Relaxed structures from a DFT study of rutile TiO2 with 2 Al for Ti and 1 O vacancy in 8 formula units; lowest arrangement found, (100) film at +1% biaxial strain

They can include metastable forms, forms that only their symmetry keeps from distorting, and reference structures, such as a clean host or a free molecule. Many lattices were held, and may come from another functional. Learned potentials proposed many of the starting structures, and made any amorphous part.

A crystal, started in the rutile structure (2 Al, 15 O and 6 Ti atoms), relaxed in PBEsol while clamped as a (100) film:
23
Lattice="4.5722 4.675 0.0318 4.4191 -4.5124 -0.0004 -4.5164 -0.102 -5.9707" pbc="T T T"
O -1.411 -1.467 -5.929
O 3.08 -1.395 -5.88
Ti -0.142 -0.151 -5.88
Ti 4.405 -0.012 -5.892
O 1.276 -3.181 -5.816
Al 2.168 2.218 -4.692
O 3.579 0.969 -4.482
O 0.984 3.686 -4.478
Al 2.202 -2.259 -4.367
O 0.868 -0.873 -4.386
O -0.877 0.872 -4.391
O 1.285 -3.166 -3.002
O 3.122 -1.351 -2.991
Ti 4.412 -0.018 -2.963
Ti 0.316 0.335 -2.992
O 1.584 1.647 -3.02
Ti 2.065 -2.388 -1.561
O 3.594 -3.629 -1.541
O 0.871 -0.827 -1.548
O 5.398 -0.814 -1.479
O 3.589 0.961 -1.477
Ti 2.192 2.235 -1.171
O 5.833 1.48 -0.058

A crystal, started in the rutile structure (2 Al, 15 O and 6 Ti atoms), relaxed in r2SCAN+rVV10 while clamped as a (100) film:
23
Lattice="4.5498 4.6521 0.0337 4.4129 -4.5061 -0.0008 -4.5035 -0.0951 -5.9835" pbc="T T T"
O -1.408 -1.465 -5.948
O 3.07 -1.398 -5.875
Ti -0.138 -0.144 -5.895
Ti 4.39 -0.018 -5.902
O 1.278 -3.172 -5.833
Al 2.159 2.209 -4.698
O 3.564 0.966 -4.487
O 0.982 3.672 -4.482
Al 2.194 -2.26 -4.376
O 0.861 -0.883 -4.394
O -0.888 0.864 -4.399
O 1.285 -3.159 -3.012
O 3.111 -1.357 -3
Ti 4.407 -0.019 -2.976
Ti 0.306 0.323 -3.003
O 1.572 1.635 -3.032
Ti 2.068 -2.38 -1.563
O 3.581 -3.633 -1.542
O 0.861 -0.833 -1.549
O 5.39 -0.817 -1.483
O 3.579 0.957 -1.479
Ti 2.187 2.231 -1.178
O 5.813 1.466 -0.043

A crystal, started in the rutile structure (2 Al, 15 O and 6 Ti atoms), relaxed in LDA while clamped as a (100) film:
23
Lattice="4.5169 4.6201 0.0283 4.3827 -4.4777 -0.0006 -4.4684 -0.0898 -5.9273" pbc="T T T"
O -1.395 -1.454 -5.906
Ti 4.365 -0.016 -5.859
O 1.262 -3.157 -5.771
O 3.053 -1.388 -5.831
Ti -0.125 -0.134 -5.849
Al 2.146 2.197 -4.659
O 0.861 -0.87 -4.355
O -0.876 0.862 -4.361
O 3.54 0.956 -4.447
O 0.974 3.65 -4.445
Al 2.182 -2.244 -4.334
O 1.272 -3.143 -2.978
O 3.093 -1.347 -2.964
Ti 4.384 -0.009 -2.952
Ti 0.306 0.325 -2.975
O 1.565 1.63 -2.999
O 3.559 -3.608 -1.528
Ti 2.065 -2.353 -1.546
O 0.861 -0.823 -1.535
O 5.35 -0.815 -1.469
O 3.55 0.946 -1.467
Ti 2.163 2.208 -1.167
O 5.764 1.448 -0.057
